Relaxed structures: CrFe3Te4

Biaxial strain was applied to CrFe3Te4 in the (001) plane. Positive strain is tensile. Indices refer to the conventional cell of the ordered crystal (P-43m). The atoms and the rest of the lattice relaxed, so that the only stress is the imposed one.

CrFe3Te4 (P-43m), spin-polarized, relaxed in r2SCAN (GPAW) (doubtful):
{"group": "P-43m", "cell": {"a": 5.895}, "sites": [["Cr", "1b", 0.5, 0.5, 0.5], ["Fe", "3c", 0, 0.5, 0.5], ["Te", "4e", 0.2365, 0.2365, 0.2365]]}

CrFe3Te4 (P-43m), -2% biaxial strain in the (001) plane, spin-polarized, relaxed in PBEsol (VASP):
{"group": "P-42m", "cell": {"a": 5.536, "c": 5.736}, "sites": [["Cr", "1b", 0.5, 0.5, 0.5], ["Fe", "1d", 0.5, 0.5, 0], ["Fe", "2f", 0, 0.5, 0.5], ["Te", "4n", 0.236, 0.236, 0.2347]]}

CrFe3Te4 (P-43m), -2% biaxial strain in the (001) plane, spin-polarized, relaxed in r2SCAN (GPAW) (doubtful):
{"group": "P-42m", "cell": {"a": 5.775, "c": 5.946}, "sites": [["Cr", "1b", 0.5, 0.5, 0.5], ["Fe", "1d", 0.5, 0.5, 0], ["Fe", "2f", 0, 0.5, 0.5], ["Te", "4n", 0.2328, 0.2328, 0.2344]]}

CrFe3Te4 (P-43m), -3% biaxial strain in the (001) plane, spin-polarized, relaxed in PBEsol (VASP):
{"group": "P-42m", "cell": {"a": 5.48, "c": 5.787}, "sites": [["Cr", "1b", 0.5, 0.5, 0.5], ["Fe", "1d", 0.5, 0.5, 0], ["Fe", "2f", 0, 0.5, 0.5], ["Te", "4n", 0.2352, 0.2352, 0.2332]]}

CrFe3Te4 (P-43m), -3% biaxial strain in the (001) plane, spin-polarized, relaxed in r2SCAN (GPAW) (doubtful):
{"group": "P-42m", "cell": {"a": 5.717, "c": 5.982}, "sites": [["Cr", "1b", 0.5, 0.5, 0.5], ["Fe", "1d", 0.5, 0.5, 0], ["Fe", "2f", 0, 0.5, 0.5], ["Te", "4n", 0.2315, 0.2315, 0.2342]]}

CrFe3Te4 (P-43m), -3% biaxial strain in the (001) plane, other dimensions held, spin-polarized, relaxed in PBEsol (VASP):
{"group": "P-42m", "cell": {"a": 5.48, "c": 5.649}, "sites": [["Cr", "1b", 0.5, 0.5, 0.5], ["Fe", "1d", 0.5, 0.5, 0], ["Fe", "2f", 0, 0.5, 0.5], ["Te", "4n", 0.2328, 0.2328, 0.2311]]}

CrFe3Te4 (P-43m), -3% biaxial strain in the (001) plane, other dimensions held, spin-polarized, relaxed in r2SCAN (GPAW) (doubtful):
{"group": "P-42m", "cell": {"a": 5.717, "c": 5.893}, "sites": [["Cr", "1b", 0.5, 0.5, 0.5], ["Fe", "1d", 0.5, 0.5, 0], ["Fe", "2f", 0, 0.5, 0.5], ["Te", "4n", 0.2304, 0.2304, 0.2324]]}
